Relaxed crystal structures

WSCl4 (P-1), relaxed in r2SCAN+rVV10:
{"group": "P-1", "cell": {"a": 9.347, "b": 6.042, "c": 6.606, "alpha": 114.41, "beta": 65.54, "gamma": 105.84}, "sites": [["W", "2i", 0.2261, 0.1595, 0.0427], ["S", "2i", 0.3456, 0.4521, 0.2439], ["Cl", "2i", 0.9679, 0.2648, 0.24], ["Cl", "2i", 0.424, 0.9303, 0.7596], ["Cl", "2i", 0.1507, 0.8869, 0.2353], ["Cl", "2i", 0.2411, 0.305, 0.7636]]}

WOSeCl6 (C2), relaxed in r2SCAN+rVV10:
{"group": "C2", "cell": {"a": 12.303, "b": 3.905, "c": 9.553, "beta": 99.9}, "sites": [["W", "2a", 0, 0, 0], ["O", "2a", 0, 0.4432, 0], ["Se", "2b", 0, 0.76, 0.5], ["Cl", "4c", 0.1275, 0.9246, 0.2029], ["Cl", "4c", 0.1375, 0.925, 0.8676], ["Cl", "4c", 0.1409, 0.4112, 0.5315]]}

WOSCl6 (C2), relaxed in r2SCAN+rVV10:
{"group": "C2", "cell": {"a": 12.132, "b": 3.921, "c": 9.489, "beta": 99.88}, "sites": [["W", "2a", 0, 0, 0], ["O", "2a", 0, 0.4408, 0], ["S", "2b", 0, 0.7261, 0.5], ["Cl", "4c", 0.1271, 0.9228, 0.2058], ["Cl", "4c", 0.141, 0.9229, 0.8697], ["Cl", "4c", 0.1357, 0.4162, 0.5321]]}

SeCl2 (C2), relaxed in r2SCAN+rVV10:
{"group": "C2", "cell": {"a": 10.24, "b": 4.054, "c": 3.936, "beta": 96.64}, "sites": [["Se", "2a", 0, 0.35, 0], ["Cl", "4c", 0.145, 0.007, 0.2522]]}

WOTeCl6 (C2), relaxed in r2SCAN+rVV10:
{"group": "C2", "cell": {"a": 12.607, "b": 3.908, "c": 9.603, "beta": 100.1}, "sites": [["W", "2a", 0, 0, 0], ["O", "2a", 0, 0.4428, 0], ["Te", "2b", 0, 0.8128, 0.5], ["Cl", "4c", 0.1269, 0.9245, 0.2009], ["Cl", "4c", 0.1323, 0.9251, 0.8651], ["Cl", "4c", 0.1462, 0.4037, 0.5351]]}

TeCl2 (C2), relaxed in r2SCAN+rVV10:
{"group": "C2", "cell": {"a": 10.609, "b": 4.059, "c": 4.014, "beta": 94}, "sites": [["Te", "2a", 0, 0.41, 0], ["Cl", "4c", 0.1456, 0.0064, 0.2529]]}

WOSBr6 (C2), relaxed in r2SCAN+rVV10:
{"group": "C2", "cell": {"a": 12.894, "b": 3.878, "c": 10.213, "beta": 99.7}, "sites": [["W", "2a", 0, 0, 0], ["O", "2a", 0, 0.4507, 0], ["S", "2b", 0, 0.7564, 0.5], ["Br", "4c", 0.1248, 0.9327, 0.208], ["Br", "4c", 0.1457, 0.9322, 0.8749], ["Br", "4c", 0.1402, 0.4211, 0.537]]}

WOSCl6 (P1), relaxed in r2SCAN+rVV10:
{"group": "P1", "cell": {"a": 6.33, "b": 9.301, "c": 3.888, "alpha": 91.16, "beta": 72.55, "gamma": 92.4}, "sites": [["W", "1a", 0, 0, 0], ["O", "1a", 0.0005, 0.0009, 0.4457], ["S", "1a", 0.8867, 0.4117, 0.6011], ["Cl", "1a", 0.2097, 0.2097, 0.8353], ["Cl", "1a", 0.7876, 0.7942, 0.0188], ["Cl", "1a", 0.3137, 0.8716, 0.7696], ["Cl", "1a", 0.687, 0.1315, 0.0898], ["Cl", "1a", 0.1223, 0.5601, 0.3491], ["Cl", "1a", 0.6, 0.4946, 0.5843]]}

WOSBr6 (P1), relaxed in r2SCAN+rVV10:
{"group": "P1", "cell": {"a": 6.721, "b": 9.8, "c": 3.866, "alpha": 90.48, "beta": 74, "gamma": 91.84}, "sites": [["W", "1a", 0, 0, 0], ["O", "1a", 0.0008, 0.0006, 0.4524], ["S", "1a", 0.8898, 0.4051, 0.6356], ["Br", "1a", 0.2097, 0.2131, 0.8378], ["Br", "1a", 0.7874, 0.7917, 0.0297], ["Br", "1a", 0.3162, 0.8689, 0.7822], ["Br", "1a", 0.6858, 0.1353, 0.0899], ["Br", "1a", 0.127, 0.5593, 0.3728], ["Br", "1a", 0.5953, 0.4884, 0.6057]]}

WOSCl6 (C2), relaxed in r2SCAN:
{"group": "C2", "cell": {"a": 12.534, "b": 3.978, "c": 9.818, "beta": 100.51}, "sites": [["W", "2a", 0, 0, 0], ["O", "2a", 0, 0.4327, 0], ["S", "2b", 0, 0.729, 0.5], ["Cl", "4c", 0.1249, 0.9186, 0.1992], ["Cl", "4c", 0.1351, 0.9182, 0.874], ["Cl", "4c", 0.1316, 0.4237, 0.5321]]}

WPoOCl6 (C2), relaxed in r2SCAN+rVV10:
{"group": "C2", "cell": {"a": 12.713, "b": 3.894, "c": 9.599, "beta": 100.15}, "sites": [["W", "2a", 0, 0, 0], ["O", "2a", 0, 0.4451, 0], ["Po", "2b", 0, 0.9011, 0.5], ["Cl", "4c", 0.1263, 0.9267, 0.2014], ["Cl", "4c", 0.1309, 0.9277, 0.8639], ["Cl", "4c", 0.147, 0.4047, 0.5369]]}

PtWO4 (Cmmm), relaxed in r2SCAN+rVV10:
{"group": "Cmmm", "cell": {"a": 6.481, "b": 8.521, "c": 2.981}, "sites": [["W", "2a", 0, 0, 0], ["Pt", "2c", 0.5, 0, 0.5], ["O", "4g", 0.297, 0, 0], ["O", "4j", 0, 0.1448, 0.5]]}

PtWO4 (Cmm2), relaxed in r2SCAN+rVV10:
{"group": "Cmm2", "cell": {"a": 6.332, "b": 8.639, "c": 3.051}, "sites": [["Pt", "2a", 0, 0, 0], ["W", "2b", 0, 0.5, 0.3884], ["O", "4d", 0.2033, 0, 0.5042], ["O", "4e", 0, 0.3538, 0.9711]]}

WOSCl6 (P1), relaxed in rev-vdW-DF2:
{"group": "P1", "cell": {"a": 6.375, "b": 9.352, "c": 3.885, "alpha": 89.91, "beta": 72.43, "gamma": 92.08}, "sites": [["W", "1a", 0, 0, 0], ["O", "1a", 0.0004, 0.0014, 0.4527], ["S", "1a", 0.893, 0.4028, 0.6036], ["Cl", "1a", 0.2119, 0.2096, 0.8284], ["Cl", "1a", 0.7856, 0.7947, 0.0381], ["Cl", "1a", 0.3125, 0.8704, 0.7807], ["Cl", "1a", 0.6886, 0.1335, 0.0899], ["Cl", "1a", 0.1251, 0.5604, 0.3792], ["Cl", "1a", 0.603, 0.4922, 0.6186]]}
